Relaxed point defects in YHfF7 (P21)

Each is one defect in a periodic cell, named by the atoms that it adds and removes. Nearby atoms may have rearranged, and its site needn't be the most stable one. Unless it was free, the lattice is the bulk crystal's, which may come from another functional.

One interstitial H atom (F56HHf8Y8, charge +1), loosely relaxed in r2SCAN:
73
Lattice="-4.2027 5.7486 -7.967 -4.2027 -5.7486 -7.967 -12.0429 0 0.0499" pbc="T T T"
Y -13.81 -0.059 -14.427
Y -7.777 -0.117 -14.35
F -12.11 -1.429 -13.822
F -9.481 1.269 -13.768
F -18.093 1.295 -13.722
F -15.613 -1.279 -13.628
F -15.286 1.576 -13.526
F -13.692 -0.073 -12.095
F -7.708 0.035 -12.097
F -10.885 2.784 -11.778
F -10.981 -2.936 -11.736
F -16.923 -2.814 -11.735
F -17.032 2.963 -11.72
F -15.025 -1.635 -10.192
F -9.314 -1.304 -10.232
F -15.367 1.268 -10.197
F -9.036 1.617 -10.246
F -6.519 -1.471 -10.12
Hf -13.839 -0.012 -10.112
Hf -7.846 0.031 -10.105
F -15.066 4.101 -10.136
F -6.255 1.252 -9.956
F -12.512 1.47 -10.045
F -12.282 -1.265 -9.906
Y -16.866 -2.756 -9.493
Y -10.814 -2.922 -9.427
Y -10.793 2.846 -9.441
Y -16.858 2.922 -9.373
F -4.494 -0.997 -8.198
F -10.439 -4.626 -8.081
F -14.044 -0.049 -8.122
F -7.995 0.002 -8.132
F -10.433 1.126 -8.087
F -4.527 4.762 -8.123
F -6.281 -2.973 -7.771
F -9.978 3.985 -7.788
F -12.467 -2.925 -7.688
F -10.031 -1.778 -7.743
F -15.938 1.903 -7.67
F -6.421 2.807 -7.731
F -12.445 2.892 -7.729
F -15.592 -3.498 -7.559
H -15.124 -2.827 -6.982
Y -3.626 0.099 -6.498
Y -9.66 -0.064 -6.434
F -14.399 -1.922 -6.147
F -8.099 -4.19 -5.95
F -7.918 -1.458 -5.862
F -8.187 1.564 -5.891
F -14.21 4.019 -5.852
Hf -6.566 -2.916 -5.785
F -13.865 1.32 -5.81
Hf -12.573 2.847 -5.76
Hf -12.581 -2.932 -5.71
F -5.059 -1.614 -5.706
F -11.539 -1.246 -5.655
F -5.425 1.198 -5.68
Hf -6.621 2.806 -5.749
F -11.089 1.555 -5.579
F -5.063 4.059 -5.618
F -3.417 0.006 -4.201
F -9.588 -0.097 -4.087
F -5.1 -1.293 -2.331
F -4.858 1.588 -2.314
Hf -3.615 0.028 -2.206
F -2.298 -1.467 -2.091
Hf -9.669 -0.04 -2.101
F -11.202 1.263 -2.066
F -2.056 1.299 -2.055
F -8.09 -1.263 -1.962
F -8.353 1.451 -2.047
F -3.783 0.033 -0.23
F -9.872 -0.063 -0.104

One interstitial H atom (F56HHf8Y8, charge -1), loosely relaxed in r2SCAN:
73
Lattice="-4.2027 5.7486 -7.967 -4.2027 -5.7486 -7.967 -12.0429 0 0.0499" pbc="T T T"
Y -13.93 -0.003 -14.417
Y -7.75 0.122 -14.409
F -12.226 -1.452 -13.85
F -9.389 -1.62 -13.657
F -15.616 1.293 -13.714
F -9.617 1.263 -13.649
F -15.531 -1.401 -13.524
F -13.715 -0.004 -12.105
F -7.677 0.08 -12.131
F -11.007 -2.945 -11.796
F -17.026 -2.85 -11.697
F -11.007 2.793 -11.748
F -9.309 -1.295 -10.359
F -15.39 1.26 -10.26
F -9.083 1.59 -10.251
F -15.064 -1.648 -10.218
F -6.514 -1.468 -10.088
Hf -13.884 -0.029 -10.126
Hf -7.834 0.027 -10.132
F -14.97 4.068 -10.127
F -12.298 -1.255 -10.005
F -6.273 1.293 -10.019
F -12.555 1.456 -10
Y -10.817 -2.896 -9.487
Y -16.865 -2.848 -9.403
Y -10.827 2.804 -9.413
Y -16.827 2.933 -9.417
F -10.383 -4.579 -8.157
F -4.51 -1.081 -8.172
F -14.087 -0.046 -8.156
F -8.006 0.021 -8.187
F -10.471 1.121 -8.055
F -4.39 4.687 -8.132
F -9.962 -1.747 -7.896
F -12.402 -2.864 -7.78
F -6.463 -2.927 -7.754
F -16.023 1.772 -7.759
F -6.461 2.842 -7.802
F -10.088 4.059 -7.821
F -16.017 -3.935 -7.739
F -12.482 2.894 -7.693
Y -3.631 -0.004 -6.481
Y -9.836 -0.194 -6.369
H -12.015 -0.823 -6.302
F -8.243 1.557 -5.963
F -8.204 -4.154 -5.949
F -14.242 -1.616 -5.901
F -7.908 -1.373 -5.855
F -14.147 4.196 -5.862
F -13.984 -4.152 -5.836
Hf -6.648 -2.899 -5.77
Hf -12.461 -2.675 -5.781
F -14.029 1.436 -5.805
Hf -6.681 2.812 -5.822
F -5.126 -1.62 -5.653
F -5.456 1.224 -5.721
Hf -12.644 2.865 -5.716
F -11.181 1.549 -5.525
F -10.516 -2.182 -5.344
F -3.509 0.047 -4.167
F -9.55 -0.039 -4.084
F -12.704 -2.651 -3.776
F -4.86 1.595 -2.354
F -5.099 -1.35 -2.319
Hf -3.654 0.011 -2.181
F -11.16 1.241 -2.228
F -2.287 -1.438 -2.104
Hf -9.635 -0.037 -2.104
F -8.305 1.445 -2.095
F -8.048 -1.265 -1.969
F -2.091 1.265 -2.014
F -3.824 0.015 -0.213
F -9.765 -0.002 -0.125

One interstitial H atom (F56HHf8Y8, atomic moments summing to 0.5 μB), loosely relaxed in r2SCAN:
73
Lattice="-4.2027 5.7486 -7.967 -4.2027 -5.7486 -7.967 -12.0429 0 0.0499" pbc="T T T"
H -16.322 0.128 -15.369
Y -7.852 -0.046 -14.451
Y -13.829 0.026 -14.413
F -18.164 -1.412 -13.824
F -12.113 1.389 -13.796
F -15.35 -1.575 -13.588
F -9.61 -1.267 -13.621
F -9.299 1.595 -13.604
F -15.512 1.354 -13.48
F -7.666 -0.088 -12.132
F -13.651 0.002 -12.099
F -10.953 2.928 -11.754
F -16.995 -2.929 -11.744
F -10.954 -2.843 -11.746
F -17.041 2.829 -11.716
F -9.331 1.225 -10.288
F -8.961 4.071 -10.269
F -8.993 -1.68 -10.235
F -15.319 -1.334 -10.247
F -15.083 1.564 -10.247
Hf -7.818 -0.059 -10.144
Hf -13.84 -0.003 -10.119
F -6.521 1.456 -10.061
F -12.511 -1.487 -10.025
F -6.217 -1.259 -9.981
F -12.289 1.262 -9.958
Y -10.778 2.879 -9.451
Y -16.831 -2.925 -9.417
Y -10.803 -2.873 -9.432
Y -16.836 2.811 -9.409
F -7.994 -0.071 -8.167
F -4.468 1.059 -8.152
F -4.502 -4.671 -8.148
F -10.464 -1.118 -8.142
F -14.026 0.023 -8.144
F -10.319 4.568 -8.129
F -9.961 -3.988 -7.76
F -6.443 -2.831 -7.75
F -9.96 1.744 -7.789
F -12.419 -2.949 -7.704
F -16.003 -1.806 -7.736
F -12.41 2.847 -7.735
F -6.443 2.891 -7.745
F -16.021 3.938 -7.735
Y -9.643 0.016 -6.478
Y -3.626 -0.049 -6.476
F -14.16 -4.19 -5.928
F -8.187 -1.632 -5.928
F -14.203 1.61 -5.943
F -8.173 4.122 -5.927
Hf -6.604 -2.855 -5.778
F -13.971 -1.433 -5.828
F -7.933 1.39 -5.841
Hf -12.631 2.85 -5.761
Hf -6.609 2.879 -5.771
Hf -12.623 -2.905 -5.729
F -5.405 -1.254 -5.657
F -11.415 1.265 -5.662
F -11.175 -1.546 -5.629
F -5.108 1.575 -5.642
F -3.447 -0.061 -4.155
F -9.497 0.028 -4.167
F -11.104 -1.367 -2.305
F -5.139 1.219 -2.291
F -10.896 1.565 -2.298
Hf -9.656 -0.006 -2.189
Hf -3.605 -0.045 -2.163
F -8.273 -1.439 -2.057
F -2.315 1.481 -2.116
F -2.001 -1.243 -1.983
F -8.117 1.269 -1.993
F -9.93 0.023 -0.224
F -3.75 -0.021 -0.186

One interstitial Ag atom (AgF14Hf2Y2, net moment 1 μB), relaxed in r2SCAN with the lattice free:
19
Lattice="0.0076 -5.6024 0.1437 -6.1496 -11.1982 0.2837 1.8323 -5.404 -7.8752" pbc="T T T"
F -0.469 -13.82 -7.612
F -4.045 -18.564 -7.414
Y -3.735 -16.672 -6.343
F -2.173 -15.056 -5.822
Hf -0.641 -8.16 -5.785
F -2.035 -12.331 -5.699
F 0.903 -9.437 -5.684
F 0.607 -6.591 -5.701
F -3.643 -16.414 -3.997
F -0.77 -8.387 -3.793
Ag -3.684 -13.86 -3.715
Hf -3.747 -11.355 -2.162
F -5.052 -15.335 -2.054
F -2.35 -9.845 -2.081
F -5.463 -18.01 -1.885
F -2.103 -6.824 -1.825
Y -0.656 -8.533 -1.41
F -0.389 -4.702 -0.256
F -3.98 -11.236 -0.154
